Relaxed surfaces of HfGaGe (Cmcm)

Miller indices refer to the conventional cell with roughly a = 3.8 Å, b = 14.8 Å, c = 3.8 Å. A slab's termination, or an adsorbate's site, needn't be the most stable one. Unless it was free, the lattice is the bulk crystal's, which may come from another functional.

A (010) slab (2 Ga, 2 Ge and 2 Hf atoms), relaxed in RPBE:
6
Lattice="3.8718 0 0 0 3.848 0 0 0 20.4176" pbc="T T F"
Ge 0 2.886 7.499
Hf 1.936 0.962 7.885
Ga 0 0.962 10.207
Ga 1.936 2.886 10.21
Hf 0 2.886 12.533
Ge 1.936 0.962 12.919

A (010) slab with O added as an adsorbate (4 Ga, 4 Ge, 4 Hf and 1 O atoms), relaxed in RPBE with the first 8 atoms held:
13
Lattice="3.8718 3.848 0 -3.8718 3.848 0 0 0 20.4176" pbc="T T F"
Ge 0 2.886 6.249
Ge 0 6.734 6.249
Hf -1.936 4.81 6.635
Hf 1.936 4.81 6.635
Ga 0 0.962 8.957
Ga -1.936 2.886 8.96
Ga 1.936 2.886 8.96
Ga 0 4.81 8.957
Hf -0.41 2.886 11.4
Hf 0.425 6.734 11.407
Ge 1.942 4.215 11.576
Ge -1.93 5.405 11.576
O -1.925 2.886 12.701

A (010) slab with O added as an adsorbate (4 Ga, 4 Ge, 4 Hf and 1 O atoms), relaxed in RPBE with the first 8 atoms held:
13
Lattice="3.8718 3.848 0 -3.8718 3.848 0 0 0 20.4176" pbc="T T F"
Ge 0 2.886 6.249
Ge 0 6.734 6.249
Hf -1.936 4.81 6.635
Hf 1.936 4.81 6.635
Ga 0 0.962 8.957
Ga -1.936 2.886 8.96
Ga 1.936 2.886 8.96
Ga 0 4.81 8.957
Hf -0.376 2.885 11.371
Hf 0.376 6.733 11.371
Ge 1.936 4.337 11.525
Ge -1.936 5.417 11.81
O -1.936 3.342 12.597

A (010) slab (4 Ga, 4 Ge and 4 Hf atoms), relaxed in RPBE with the first 8 atoms held:
12
Lattice="3.8718 3.848 0 -3.8718 3.848 0 0 0 20.4176" pbc="T T F"
Ge 0 2.886 6.249
Ge 0 6.734 6.249
Hf -1.936 4.81 6.635
Hf 1.936 4.81 6.635
Ga 0 0.962 8.957
Ga -1.936 2.886 8.96
Ga 1.936 2.886 8.96
Ga 0 4.81 8.957
Hf -0.002 2.895 11.286
Hf 0.002 6.743 11.286
Ge -1.936 4.822 11.68
Ge 1.936 4.818 11.68
